Relaxed structures from a DFT study of Se on Ge's site in free-standing monolayer GeSe (puckered)

They can include metastable forms and reference structures, such as a clean host or a free molecule. Learned potentials proposed many of the starting structures, and made any amorphous part.

A slab (Ge49Se51), relaxed in HSE06:
100
Lattice="18.9911 0 0 0 23.0254 0 0 0 19" pbc="T T F"
Se 0.967 1.478 7.579
Ge 15.244 18.303 8.435
Ge 3.777 4.398 8.543
Ge 11.458 18.341 8.471
Ge 11.413 0.01 8.598
Ge 7.551 9.13 8.618
Ge 3.78 9.166 8.63
Ge 11.334 9.155 8.644
Ge 0.003 13.749 8.596
Ge 15.194 13.728 8.572
Ge 3.793 13.795 8.6
Ge 7.593 13.807 8.568
Ge 11.386 13.772 8.561
Se 9.544 16.641 8.605
Se 13.359 16.59 8.607
Ge 0.004 18.38 8.615
Ge 7.639 18.429 8.584
Se 13.387 21.385 8.637
Se 17.239 21.546 8.6
Ge 7.653 22.908 8.599
Ge 15.178 0.216 8.67
Ge 7.511 4.476 8.681
Ge 11.341 4.591 8.711
Ge 15.139 9.195 8.678
Ge 18.961 9.197 8.667
Se 1.91 12.04 8.736
Se 13.275 12.018 8.696
Se 17.102 12.006 8.726
Se 5.692 12.078 8.719
Se 9.47 12.061 8.707
Se 17.132 16.598 8.675
Se 1.909 16.684 8.732
Se 5.701 16.707 8.682
Ge 3.818 18.429 8.676
Se 5.773 21.15 8.693
Se 9.59 21.223 8.663
Se 5.65 2.693 8.841
Se 9.47 2.825 8.791
Se 13.279 2.893 8.847
Ge 15.158 4.655 8.815
Ge 18.892 4.684 8.832
Se 5.65 7.403 8.76
Se 9.443 7.406 8.78
Se 1.866 7.46 8.784
Se 13.246 7.452 8.822
Se 17.049 7.477 8.834
Se 1.948 21.192 8.842
Ge 3.928 22.983 8.83
Se 17.039 2.934 9.016
Ge 0.211 22.831 9.14
Se 1.741 2.911 9.298
Se 11.505 18.917 10.919
Se 15.266 19.012 10.853
Se 3.686 5.041 10.971
Se 0.007 14.344 11.049
Se 15.199 14.31 11.021
Se 3.813 14.396 11.05
Se 7.619 14.422 11.01
Se 11.416 14.38 11.002
Se 7.681 18.914 11.03
Se 7.679 0.394 11.068
Se 11.408 0.499 11.077
Se 7.527 5.092 11.12
Se 0.002 9.772 11.117
Se 3.806 9.778 11.077
Se 7.559 9.756 11.059
Se 11.336 9.782 11.084
Se 15.151 9.795 11.123
Ge 5.722 16.14 11.138
Ge 13.328 16.078 11.084
Ge 17.087 16.052 11.141
Ge 9.529 16.151 11.073
Se 3.844 18.948 11.143
Se 18.952 18.969 11.074
Ge 9.579 20.617 11.117
Ge 13.353 20.689 11.063
Ge 17.124 20.766 11.108
Se 15.158 0.53 11.15
Ge 9.48 2.187 11.234
Se 11.328 5.156 11.163
Ge 5.596 6.767 11.195
Ge 1.926 6.909 11.236
Ge 9.4 6.854 11.242
Ge 1.911 11.503 11.198
Ge 5.692 11.509 11.175
Ge 9.443 11.504 11.168
Ge 13.239 11.523 11.166
Ge 17.08 11.505 11.197
Ge 1.898 16.091 11.18
Ge 5.736 20.759 11.179
Se 3.911 0.222 11.254
Se 0.033 0.547 11.328
Ge 5.657 1.989 11.327
Ge 13.25 2.26 11.285
Se 15.128 5.252 11.253
Se 18.933 5.295 11.25
Ge 13.196 6.936 11.293
Ge 17.021 7.016 11.313
Ge 1.943 20.622 11.325
Ge 17.094 2.205 11.421

A slab (Ge49Se51, charge +2), relaxed in HSE06:
100
Lattice="18.9911 0 0 0 23.0254 0 0 0 19" pbc="T T F"
Se 17.078 21.398 7.909
Ge 15.028 0.131 8.14
Ge 0.028 18.26 8.078
Ge 3.808 22.922 8.087
Ge 7.533 0.023 8.177
Ge 11.263 0.066 8.186
Ge 3.817 18.291 8.197
Ge 7.608 18.345 8.239
Se 9.472 2.916 8.329
Se 13.27 2.873 8.336
Se 2.01 2.975 8.334
Se 5.695 2.997 8.314
Ge 7.62 4.704 8.251
Ge 11.376 4.656 8.271
Ge 3.877 4.809 8.263
Ge 11.469 9.115 8.346
Ge 3.797 9.218 8.32
Ge 7.651 9.228 8.322
Ge 18.963 9.164 8.345
Ge 3.804 13.739 8.306
Ge 11.453 13.75 8.33
Ge 15.189 13.72 8.313
Ge 18.969 13.71 8.292
Ge 7.649 13.758 8.321
Ge 11.396 18.465 8.299
Ge 15.223 18.459 8.272
Se 5.671 21.25 8.308
Se 9.412 21.321 8.337
Se 13.211 21.366 8.259
Ge 15.264 4.495 8.38
Ge 18.931 4.572 8.386
Se 9.524 7.444 8.439
Se 1.892 7.465 8.449
Se 5.73 7.51 8.416
Ge 15.218 9.088 8.352
Se 1.891 16.569 8.355
Se 5.722 16.588 8.384
Se 17.056 16.675 8.413
Se 1.894 21.263 8.366
Se 13.347 7.332 8.491
Se 17.118 7.367 8.504
Se 1.894 12.012 8.454
Se 5.728 12.039 8.463
Se 9.563 12.035 8.485
Se 13.312 11.997 8.502
Se 17.072 11.996 8.475
Se 9.545 16.685 8.459
Ge 0.045 0.022 8.635
Se 17.173 2.686 8.556
Se 13.351 16.803 8.553
Ge 17.259 20.66 10.145
Se 1.934 1.969 10.468
Se 14.991 0.512 10.637
Se 3.843 0.574 10.578
Se 7.501 0.628 10.637
Se -0.001 19.034 10.562
Se 11.294 0.576 10.662
Se 3.826 5.223 10.712
Se 7.593 5.161 10.737
Se 3.808 18.882 10.658
Se 7.573 18.993 10.696
Se 11.388 19.135 10.73
Ge 13.178 20.986 10.744
Ge 13.16 2.331 10.792
Ge 5.714 2.445 10.759
Ge 9.417 2.35 10.782
Se 15.232 5.004 10.84
Se 0.056 5.091 10.805
Se 11.388 5.088 10.757
Se 0.001 9.717 10.806
Se 3.814 9.739 10.788
Se 7.634 9.742 10.793
Se 11.431 9.676 10.81
Se 15.211 9.671 10.81
Se 18.973 14.33 10.751
Se 3.792 14.352 10.768
Se 7.637 14.36 10.777
Se 11.446 14.393 10.792
Se 15.205 14.355 10.776
Ge 1.885 16.045 10.843
Se 15.337 19.376 10.761
Ge 5.66 20.649 10.778
Ge 1.997 20.68 10.814
Ge 9.421 20.794 10.815
Ge 13.326 6.771 10.95
Ge 1.906 6.916 10.903
Ge 5.725 6.948 10.879
Ge 9.515 6.868 10.896
Ge 9.556 11.441 10.946
Ge 17.083 11.426 10.946
Ge 1.897 11.457 10.925
Ge 5.724 11.47 10.927
Ge 5.716 16.075 10.867
Ge 9.525 16.102 10.925
Ge 17.097 16.057 10.898
Ge 16.989 1.969 10.967
Ge 17.111 6.785 10.961
Ge 13.323 11.403 10.965
Ge 13.335 16.085 10.998
Se 18.31 22.594 11.091

A slab (Ge49Se51, charge +1, net moment 1 μB), relaxed in HSE06:
100
Lattice="18.9911 0 0 0 23.0254 0 0 0 19" pbc="T T F"
Se 2.085 3.202 7.824
Ge 3.977 4.959 7.938
Se 5.761 3.074 8.003
Ge 7.743 4.706 8.003
Ge 3.76 22.733 7.97
Ge 11.519 4.56 8.098
Ge 18.878 4.592 8.1
Ge 3.817 9.31 8.141
Ge 7.559 22.936 8.121
Se 9.563 2.879 8.153
Ge 15.352 4.39 8.222
Se 9.573 7.539 8.215
Se 1.892 7.563 8.151
Se 5.772 7.609 8.151
Ge 11.492 9.238 8.192
Ge 15.214 9.232 8.211
Ge 7.701 9.327 8.179
Ge 18.957 9.278 8.184
Ge 11.383 22.908 8.247
Se 13.365 2.765 8.292
Se 13.357 7.466 8.271
Se 17.105 7.502 8.264
Se 5.687 12.074 8.329
Se 9.525 12.09 8.337
Ge 3.781 13.818 8.334
Ge 7.605 13.807 8.327
Ge 7.565 18.306 8.343
Se 5.692 21.143 8.338
Ge 15.143 22.819 8.318
Se 1.874 12.095 8.374
Se 13.32 12.136 8.413
Se 17.079 12.129 8.419
Ge 11.418 13.863 8.39
Ge 15.194 13.884 8.408
Ge 18.973 13.857 8.384
Ge 3.774 18.346 8.414
Ge 11.334 18.324 8.38
Se 9.441 21.229 8.403
Se 17.241 2.643 8.527
Se 5.669 16.589 8.458
Se 9.447 16.572 8.476
Se 13.24 16.614 8.463
Se 1.858 16.654 8.522
Ge 15.145 18.411 8.535
Ge 18.959 18.425 8.51
Se 1.862 21.131 8.499
Se 13.223 21.122 8.474
Se 17.023 21.088 8.484
Se 17.072 16.688 8.552
Ge 18.947 22.91 8.7
Se 1.846 1.947 9.847
Se 3.826 0.738 10.312
Se 3.852 5.276 10.41
Se 7.492 0.722 10.515
Ge 5.725 2.579 10.453
Se 0.092 5.184 10.516
Se 7.638 5.205 10.488
Ge 9.477 2.382 10.619
Se 11.44 5.14 10.563
Se 15.257 5.117 10.632
Ge 1.929 6.983 10.587
Ge 5.757 6.991 10.593
Se 3.813 9.723 10.635
Se 11.322 0.591 10.668
Ge 9.567 6.91 10.651
Ge 13.361 6.854 10.714
Ge 17.15 6.869 10.707
Se 0.008 9.732 10.673
Se 11.433 9.748 10.672
Se 15.21 9.738 10.691
Se 7.638 9.76 10.663
Se 15.081 0.44 10.766
Ge 13.269 2.262 10.763
Ge 1.907 11.46 10.814
Ge 5.713 11.471 10.776
Ge 9.543 11.499 10.788
Se 7.574 14.248 10.809
Se 3.786 14.292 10.816
Se 7.546 18.949 10.799
Se 11.266 18.906 10.837
Ge 5.664 20.655 10.842
Ge 13.32 11.479 10.853
Ge 17.099 11.468 10.854
Se 11.375 14.309 10.861
Se 18.981 14.333 10.861
Se 15.175 14.381 10.884
Ge 5.691 16.007 10.928
Ge 13.267 16.12 10.946
Se 3.831 18.882 10.868
Ge 9.431 20.686 10.885
Ge 17.095 1.982 11.04
Ge 1.897 16.045 10.977
Ge 9.459 16.001 10.95
Ge 17.081 16.095 11.009
Se 15.061 18.819 10.975
Se 0.005 18.993 10.976
Ge 13.217 20.58 10.97
Ge 1.937 20.657 10.99
Ge 17.061 20.75 10.983
Se 18.752 0.055 11.176

A slab (Ge49Se51, charge +1, net moment 1 μB), relaxed in HSE06:
100
Lattice="18.9911 0 0 0 23.0254 0 0 0 19" pbc="T T F"
Ge 3.761 22.878 7.985
Ge 7.54 0.001 8.088
Ge 7.662 4.703 8.114
Ge 3.913 4.857 8.096
Ge 7.553 18.33 8.143
Se 17.047 21.291 8.057
Ge 11.314 23.012 8.126
Ge 15.07 23.008 8.125
Se 9.503 2.909 8.229
Se 2.041 3.041 8.154
Se 5.718 3.02 8.174
Ge 11.433 4.615 8.17
Ge 15.21 9.137 8.215
Ge 3.787 9.246 8.178
Ge 11.464 9.168 8.199
Ge 18.948 9.195 8.203
Ge 7.662 9.264 8.183
Ge 3.772 13.768 8.194
Ge 7.603 13.77 8.192
Ge 11.417 13.795 8.208
Ge 15.18 13.79 8.201
Ge 18.958 13.775 8.202
Ge 3.772 18.331 8.168
Ge 11.334 18.388 8.159
Ge 15.153 18.432 8.207
Ge 18.962 18.377 8.158
Se 5.659 21.244 8.229
Se 13.202 21.254 8.237
Se 13.299 2.827 8.303
Ge 15.276 4.459 8.277
Ge 18.895 4.561 8.252
Se 13.335 7.396 8.343
Se 1.877 7.492 8.289
Se 9.535 7.483 8.298
Se 5.737 7.552 8.257
Se 1.868 12.043 8.321
Se 5.684 12.046 8.305
Se 9.526 12.059 8.314
Se 13.301 12.058 8.347
Se 17.063 12.055 8.342
Se 1.847 16.64 8.319
Se 5.668 16.595 8.288
Se 9.458 16.631 8.307
Se 13.262 16.697 8.305
Se 17.053 16.694 8.332
Se 1.87 21.22 8.325
Se 9.409 21.291 8.256
Se 17.104 7.407 8.358
Se 17.163 2.675 8.505
Ge 18.968 22.993 8.527
Se 1.982 2.057 10.295
Se 3.853 0.62 10.442
Ge 17.102 20.747 10.449
Se 7.515 0.642 10.532
Se 3.838 5.265 10.545
Se 15.027 0.41 10.62
Se 11.298 0.552 10.587
Ge 5.73 2.462 10.618
Se 11.402 5.129 10.637
Se 7.607 5.201 10.588
Se 3.793 9.75 10.645
Se 7.621 9.775 10.649
Se 3.797 18.888 10.628
Se 7.538 18.965 10.603
Se 11.305 18.986 10.612
Se 18.948 19.048 10.633
Ge 9.455 2.341 10.681
Se 0.055 5.123 10.662
Se 15.219 5.081 10.711
Ge 1.904 6.942 10.738
Ge 5.737 6.984 10.714
Se 11.42 9.739 10.657
Se 15.197 9.725 10.668
Se 18.975 9.749 10.663
Se 3.767 14.341 10.658
Se 7.586 14.322 10.652
Se 11.396 14.384 10.667
Se 15.168 14.396 10.658
Se 18.956 14.351 10.662
Se 15.126 19.027 10.673
Ge 5.644 20.647 10.7
Ge 9.418 20.716 10.722
Ge 13.19 20.729 10.714
Ge 13.21 2.24 10.751
Ge 13.324 6.833 10.801
Ge 17.111 6.825 10.815
Ge 9.531 6.901 10.751
Ge 1.883 11.478 10.782
Ge 5.699 11.489 10.766
Ge 9.534 11.492 10.774
Ge 13.31 11.464 10.804
Ge 17.074 11.472 10.8
Ge 1.869 16.061 10.783
Ge 5.683 16.054 10.76
Ge 9.469 16.072 10.776
Ge 13.28 16.134 10.77
Ge 17.069 16.097 10.794
Ge 1.941 20.67 10.782
Ge 17.008 1.946 10.953
Se 18.546 22.875 11.015

A slab (Ge49Se51, charge +1, net moment 1 μB), relaxed in HSE06:
100
Lattice="18.9911 0 0 0 23.0254 0 0 0 19" pbc="T T F"
Se 1.899 3.034 7.861
Ge 0.02 4.606 8.104
Ge 3.778 4.606 8.104
Ge 3.807 9.143 8.139
Ge 18.982 9.143 8.139
Ge 7.621 13.746 8.148
Ge 11.395 13.731 8.139
Ge 15.168 13.746 8.149
Ge 7.562 4.534 8.211
Ge 15.227 4.535 8.211
Ge 11.395 4.581 8.223
Ge 7.59 9.122 8.17
Ge 11.395 9.081 8.174
Ge 15.2 9.122 8.17
Ge 3.809 13.767 8.156
Ge 18.981 13.767 8.156
Ge -0.001 18.378 8.223
Ge 3.8 18.378 8.223
Ge 7.588 18.428 8.21
Ge 15.201 18.428 8.211
Ge 11.395 18.474 8.226
Ge 11.395 0.05 8.276
Ge 7.564 0.08 8.3
Ge 15.226 0.08 8.301
Se 5.617 2.796 8.295
Se 9.488 2.835 8.333
Se 13.302 2.836 8.333
Se 17.172 2.796 8.294
Se 1.899 7.41 8.278
Se 5.689 7.397 8.304
Se 9.476 7.358 8.296
Se 13.314 7.358 8.296
Se 17.101 7.397 8.304
Se 1.899 12.042 8.266
Se 5.712 12.032 8.27
Se 9.507 11.997 8.285
Se 13.282 11.997 8.285
Se 17.078 12.032 8.27
Se 1.899 16.652 8.328
Se 5.711 16.668 8.323
Se 9.503 16.734 8.328
Se 13.287 16.734 8.328
Se 17.079 16.667 8.323
Se 5.628 21.402 8.431
Se 9.459 21.364 8.393
Se 13.331 21.364 8.394
Se 17.161 21.402 8.433
Ge 0.069 0.068 8.504
Ge 3.73 0.068 8.505
Se 1.899 21.307 8.503
Se 0.058 5.1 10.579
Se 3.741 5.1 10.579
Se 0.001 9.735 10.591
Se 3.798 9.735 10.591
Se 7.593 9.707 10.62
Se 11.395 9.663 10.628
Se 15.196 9.707 10.62
Se 3.81 14.316 10.623
Se 7.622 14.327 10.608
Se 11.395 14.343 10.593
Se 15.168 14.327 10.608
Se 18.98 14.316 10.623
Se 11.395 0.609 10.734
Se 7.55 5.087 10.678
Se 11.395 5.134 10.689
Se 15.24 5.087 10.678
Ge 1.899 6.868 10.74
Ge 9.504 11.418 10.743
Ge 13.285 11.418 10.743
Ge 1.899 11.468 10.72
Ge 5.702 11.457 10.726
Ge 17.088 11.456 10.726
Se 3.814 18.913 10.703
Se 18.976 18.912 10.703
Se 7.593 18.997 10.68
Se 11.395 19.041 10.692
Se 15.197 18.996 10.68
Se 7.546 0.675 10.76
Se 15.244 0.676 10.76
Ge 9.51 2.367 10.812
Ge 13.279 2.367 10.811
Ge 5.719 2.462 10.786
Ge 17.071 2.463 10.786
Ge 5.637 6.828 10.765
Ge 9.468 6.847 10.76
Ge 13.321 6.848 10.76
Ge 17.153 6.828 10.765
Ge 1.9 16.032 10.776
Ge 5.714 16.043 10.77
Ge 17.076 16.043 10.77
Ge 9.504 16.068 10.768
Ge 13.286 16.068 10.768
Ge 9.483 20.753 10.836
Ge 13.307 20.752 10.837
Ge 1.899 20.596 10.931
Ge 5.68 20.662 10.862
Ge 17.109 20.66 10.864
Se -0.001 0.467 11.035
Se 3.799 0.466 11.036
Se 1.9 1.88 11.139

A slab (Ge49Se51, net moment 2 μB), relaxed in HSE06:
100
Lattice="18.9911 0 0 0 23.0254 0 0 0 19" pbc="T T F"
Se 1.899 3.262 7.897
Ge 4.006 4.727 8.238
Ge 18.783 4.728 8.238
Se 5.766 21.136 8.153
Se 17.024 21.135 8.153
Ge 7.652 22.847 8.162
Ge 15.138 22.846 8.161
Ge 11.395 22.89 8.232
Se 9.503 2.868 8.402
Se 13.286 2.868 8.401
Ge 7.534 4.503 8.377
Ge 15.255 4.503 8.377
Ge 11.395 4.626 8.351
Ge 3.813 9.255 8.439
Ge 18.977 9.255 8.439
Ge 11.395 18.288 8.374
Ge 3.813 18.406 8.368
Ge 7.599 18.391 8.397
Ge 15.191 18.391 8.397
Ge 18.977 18.406 8.367
Se 9.545 21.134 8.38
Se 13.244 21.134 8.38
Se 5.63 2.749 8.53
Se 17.16 2.749 8.53
Se 1.899 7.519 8.486
Se 5.727 7.545 8.542
Se 17.063 7.545 8.542
Ge 11.395 9.184 8.463
Ge 7.628 9.255 8.485
Ge 15.161 9.255 8.485
Ge 0.002 13.803 8.469
Ge 3.797 13.803 8.469
Ge 7.601 13.806 8.484
Ge 11.395 13.849 8.539
Ge 15.189 13.806 8.484
Se 9.481 16.586 8.521
Se 13.308 16.586 8.521
Se 1.9 16.688 8.546
Se 5.688 16.661 8.519
Se 17.102 16.661 8.519
Se 1.9 21.277 8.482
Se 9.484 7.466 8.562
Se 13.306 7.466 8.563
Se 1.899 12.073 8.59
Se 5.692 12.074 8.597
Se 9.508 12.095 8.621
Se 13.282 12.095 8.621
Se 17.097 12.074 8.597
Ge 0.131 0.125 8.658
Ge 3.668 0.123 8.659
Se 1.899 1.845 9.769
Ge 5.665 20.77 10.536
Ge 17.125 20.771 10.535
Se 7.698 0.416 10.643
Se 15.092 0.416 10.642
Se 11.395 0.497 10.682
Se 0.022 5.122 10.685
Se 3.777 5.122 10.686
Ge 9.512 2.208 10.827
Ge 13.278 2.208 10.826
Se 7.572 5.099 10.824
Se 11.395 5.103 10.824
Se 15.217 5.099 10.825
Se 11.395 18.891 10.825
Se 3.847 19.056 10.817
Se 18.943 19.056 10.817
Ge 1.899 6.857 10.907
Se 0.005 9.755 10.908
Se 3.794 9.755 10.908
Se 7.603 9.773 10.946
Se 11.395 9.751 10.924
Se 15.187 9.773 10.947
Se 0.011 14.401 10.921
Se 3.787 14.401 10.921
Se 7.573 14.387 10.933
Se 15.217 14.387 10.933
Se 7.61 18.979 10.86
Se 15.18 18.979 10.86
Ge 9.534 20.658 10.869
Ge 13.256 20.658 10.869
Ge 1.9 20.778 10.922
Ge 5.745 1.993 10.981
Ge 17.045 1.993 10.98
Ge 5.671 6.833 10.967
Ge 9.479 6.82 10.996
Ge 13.311 6.82 10.996
Ge 17.119 6.833 10.968
Ge 1.899 11.485 11.044
Se 11.395 14.41 10.992
Ge 1.899 16.131 11.001
Ge 5.693 16.133 10.991
Ge 9.47 16.137 10.993
Ge 13.32 16.137 10.993
Ge 17.097 16.133 10.991
Ge 5.692 11.491 11.051
Ge 9.511 11.497 11.07
Ge 13.279 11.498 11.07
Ge 17.098 11.491 11.051
Se 4.213 22.934 11.103
Se 18.578 22.935 11.102

A slab (Ge49Se51), relaxed in HSE06:
100
Lattice="18.9911 0 0 0 23.0254 0 0 0 19" pbc="T T F"
Se 2.086 3.226 7.87
Ge 3.972 4.969 8.02
Ge 3.757 22.779 7.953
Se 5.754 3.086 8.086
Ge 7.731 4.719 8.091
Ge 7.553 22.977 8.098
Se 9.552 2.901 8.232
Ge 11.504 4.582 8.182
Ge 18.882 4.609 8.17
Ge 3.806 9.282 8.211
Ge 18.952 9.25 8.245
Ge 7.56 18.298 8.234
Ge 11.377 22.947 8.212
Ge 15.337 4.42 8.294
Se 1.882 7.539 8.272
Se 9.569 7.529 8.322
Se 5.763 7.591 8.27
Ge 11.491 9.218 8.261
Ge 15.216 9.204 8.275
Ge 7.69 9.306 8.252
Ge 3.782 13.778 8.283
Ge 7.603 13.75 8.268
Ge 11.406 13.808 8.312
Ge 18.97 13.826 8.32
Ge 15.187 13.852 8.332
Ge 3.778 18.327 8.282
Ge 11.321 18.314 8.252
Se 5.69 21.18 8.26
Se 9.433 21.267 8.331
Ge 15.145 22.846 8.263
Se 13.352 2.795 8.353
Se 13.357 7.448 8.374
Se 17.103 7.477 8.369
Se 5.682 12.032 8.358
Se 9.52 12.035 8.366
Se 1.871 12.067 8.39
Se 13.319 12.1 8.421
Se 17.073 12.106 8.427
Se 1.862 16.643 8.429
Se 5.674 16.578 8.379
Se 9.434 16.571 8.402
Se 13.22 16.606 8.374
Ge 15.131 18.393 8.359
Ge 18.961 18.416 8.367
Se 17.017 21.116 8.421
Se 1.869 21.163 8.434
Se 13.21 21.162 8.398
Se 17.225 2.673 8.548
Se 17.074 16.685 8.452
Ge 18.944 22.935 8.641
Se 1.842 1.919 9.868
Se 3.828 0.705 10.319
Se 7.489 0.682 10.512
Ge 5.719 2.537 10.524
Se 3.838 5.255 10.489
Se 11.32 0.559 10.649
Se 0.087 5.145 10.593
Se 11.434 5.137 10.641
Se 7.634 5.206 10.567
Se 15.081 0.422 10.721
Ge 9.472 2.341 10.684
Se 15.254 5.101 10.712
Ge 1.916 6.948 10.709
Ge 5.743 6.968 10.71
Se 3.798 9.739 10.684
Se 7.629 9.765 10.72
Se 11.44 9.759 10.723
Se 15.212 9.753 10.734
Se 18.987 9.758 10.713
Se 3.784 14.317 10.746
Se 7.572 14.265 10.733
Se 3.828 18.882 10.734
Se 11.263 18.916 10.705
Se 7.541 18.959 10.684
Ge 5.655 20.656 10.744
Ge 13.267 2.228 10.806
Ge 13.358 6.838 10.818
Ge 17.151 6.834 10.81
Ge 9.562 6.903 10.759
Ge 1.898 11.478 10.838
Ge 5.703 11.476 10.815
Ge 9.539 11.5 10.825
Se 11.369 14.325 10.77
Se 15.168 14.412 10.79
Se 18.976 14.365 10.78
Ge 5.693 16.022 10.842
Ge 13.252 16.136 10.845
Se 15.06 18.827 10.806
Se 0.002 18.981 10.835
Ge 9.429 20.688 10.794
Ge 13.322 11.494 10.87
Ge 17.092 11.492 10.87
Ge 9.454 16.013 10.867
Ge 1.895 16.071 10.88
Ge 17.075 16.125 10.902
Ge 1.931 20.643 10.899
Ge 13.215 20.581 10.868
Ge 17.047 20.724 10.894
Ge 17.091 1.961 11.041
Se 18.754 0.046 11.13

A slab (Ge49Se51), relaxed in HSE06:
100
Lattice="18.9911 0 0 0 23.0254 0 0 0 19" pbc="T T F"
Se 2.084 3.241 7.872
Ge 3.973 4.975 8.038
Ge 3.757 22.777 7.965
Se 5.751 3.087 8.098
Ge 7.73 4.718 8.108
Ge 7.552 22.976 8.113
Se 9.552 2.899 8.247
Ge 11.505 4.581 8.199
Ge 18.881 4.618 8.18
Ge 3.806 9.29 8.242
Ge 11.378 22.949 8.229
Ge 15.34 4.421 8.308
Se 1.883 7.547 8.297
Se 9.568 7.531 8.348
Se 5.763 7.598 8.294
Ge 11.49 9.22 8.291
Ge 15.214 9.212 8.305
Ge 7.692 9.312 8.283
Ge 18.952 9.258 8.274
Ge 3.784 13.782 8.319
Ge 7.606 13.754 8.306
Ge 11.407 13.811 8.35
Ge 3.78 18.324 8.307
Ge 7.563 18.297 8.26
Ge 11.324 18.314 8.28
Se 5.69 21.178 8.277
Se 9.434 21.267 8.349
Ge 15.148 22.844 8.278
Se 13.354 2.795 8.367
Se 13.356 7.452 8.399
Se 17.102 7.486 8.391
Se 5.685 12.036 8.395
Se 9.522 12.039 8.404
Se 1.873 12.072 8.426
Ge 18.97 13.829 8.357
Ge 15.186 13.853 8.369
Se 5.677 16.577 8.409
Se 9.438 16.572 8.434
Se 13.222 16.607 8.41
Ge 15.133 18.393 8.388
Ge 18.963 18.411 8.392
Se 17.017 21.107 8.436
Se 1.871 21.157 8.447
Se 13.212 21.163 8.416
Se 13.318 12.101 8.459
Se 17.074 12.108 8.463
Se 1.865 16.639 8.459
Se 17.073 16.683 8.484
Se 17.229 2.674 8.556
Ge 18.945 22.928 8.64
Se 1.832 1.914 9.86
Se 3.819 0.706 10.328
Se 7.485 0.684 10.525
Ge 5.714 2.537 10.536
Se 3.838 5.256 10.508
Se 0.087 5.145 10.606
Se 7.632 5.202 10.584
Se 15.089 0.425 10.734
Se 11.322 0.562 10.666
Ge 9.469 2.342 10.699
Se 11.435 5.132 10.659
Se 15.256 5.099 10.726
Ge 1.915 6.948 10.732
Ge 5.744 6.967 10.732
Se 3.799 9.739 10.717
Se 18.988 9.758 10.745
Se 11.266 18.925 10.731
Se 7.543 18.964 10.709
Ge 13.272 2.23 10.821
Ge 13.359 6.833 10.839
Ge 17.152 6.834 10.83
Ge 9.562 6.897 10.781
Se 7.63 9.763 10.753
Se 11.439 9.755 10.755
Se 15.212 9.752 10.767
Se 3.786 14.32 10.782
Se 7.574 14.27 10.771
Se 11.369 14.33 10.808
Se 15.169 14.413 10.827
Se 18.977 14.368 10.817
Se 15.061 18.836 10.835
Se 3.828 18.887 10.757
Ge 5.655 20.661 10.762
Ge 9.429 20.696 10.814
Ge 1.899 11.478 10.873
Ge 5.705 11.475 10.85
Ge 9.541 11.496 10.862
Ge 13.321 11.49 10.906
Ge 17.092 11.491 10.906
Ge 5.695 16.027 10.875
Ge 9.455 16.019 10.9
Ge 1.897 16.074 10.912
Ge 13.253 16.137 10.881
Ge 17.075 16.126 10.936
Se 0.003 18.982 10.858
Ge 1.931 20.649 10.915
Ge 13.215 20.593 10.888
Ge 17.049 20.723 10.909
Ge 17.099 1.966 11.048
Se 18.766 0.055 11.128

A slab (Ge49Se51, charge -1, net moment 1 μB), relaxed in HSE06:
100
Lattice="18.9911 0 0 0 23.0254 0 0 0 19" pbc="T T F"
Se 1.899 3.323 7.709
Ge 4.054 4.721 8.11
Ge 18.736 4.72 8.111
Ge 7.556 4.436 8.318
Ge 15.237 4.435 8.32
Ge 11.397 4.55 8.307
Se 1.9 7.576 8.317
Ge 3.825 9.307 8.339
Ge 18.967 9.307 8.34
Se 9.496 7.534 8.441
Se 13.296 7.534 8.441
Se 5.738 7.588 8.393
Se 17.054 7.589 8.393
Ge 7.637 9.318 8.397
Ge 11.396 9.262 8.385
Ge 15.155 9.318 8.398
Se 5.634 2.73 8.53
Se 17.157 2.728 8.533
Se 9.519 2.796 8.458
Se 13.274 2.796 8.459
Ge 7.666 22.701 8.464
Ge 15.127 22.702 8.464
Se 1.9 12.124 8.554
Se 5.68 12.143 8.566
Se 17.112 12.144 8.567
Se 9.485 12.174 8.576
Se 13.308 12.174 8.576
Ge 0.015 13.883 8.569
Ge 3.786 13.883 8.569
Ge 7.587 13.899 8.605
Ge 15.205 13.899 8.605
Se 5.801 21.044 8.649
Se 16.994 21.047 8.648
Ge 11.396 22.704 8.551
Ge 11.396 13.955 8.677
Se 9.484 16.528 8.659
Se 13.308 16.528 8.659
Ge 11.396 18.231 8.703
Se 1.902 21.231 8.714
Ge 0.121 0.079 8.826
Ge 3.687 0.075 8.823
Se 5.655 16.695 8.752
Se 17.138 16.696 8.753
Se 1.9 16.772 8.823
Ge 7.576 18.403 8.811
Ge 15.216 18.404 8.811
Ge 3.809 18.513 8.766
Ge 18.984 18.513 8.766
Se 9.542 20.985 8.802
Se 13.25 20.985 8.802
Se 1.906 1.938 9.605
Se 0.031 5.175 10.548
Se 3.77 5.174 10.548
Se 7.577 5.16 10.733
Se 15.215 5.161 10.734
Ge 1.9 6.916 10.732
Se 11.396 5.178 10.751
Ge 5.665 6.885 10.815
Ge 17.127 6.886 10.815
Se 0.006 9.744 10.82
Se 3.796 9.744 10.819
Se 11.396 9.793 10.849
Se 7.687 0.519 10.868
Se 11.396 0.548 10.921
Se 15.104 0.518 10.87
Ge 9.519 2.277 10.924
Ge 13.273 2.276 10.925
Ge 9.476 6.891 10.871
Ge 13.316 6.891 10.871
Se 7.602 9.787 10.864
Se 15.19 9.787 10.864
Ge 5.681 2.068 11.048
Ge 1.901 11.478 10.982
Ge 5.686 11.494 10.994
Ge 9.508 11.54 11.005
Ge 13.284 11.54 11.005
Ge 17.106 11.494 10.994
Se 0.027 14.325 11.044
Se 3.774 14.325 11.043
Ge 17.109 2.066 11.051
Se 7.549 14.33 11.079
Se 11.396 14.29 11.127
Se 15.243 14.331 11.079
Ge 9.463 16.085 11.144
Ge 13.329 16.086 11.144
Ge 5.697 20.882 11.135
Ge 17.097 20.884 11.133
Ge 1.901 16.072 11.229
Ge 5.674 16.083 11.189
Ge 17.118 16.084 11.189
Se 11.396 18.685 11.188
Se 3.829 19.077 11.207
Se 18.964 19.078 11.207
Ge 1.901 20.79 11.186
Se 4.065 0.097 11.266
Se 18.727 0.097 11.269
Se 7.662 18.678 11.254
Se 15.131 18.678 11.254
Ge 9.492 20.401 11.291
Ge 13.3 20.401 11.291
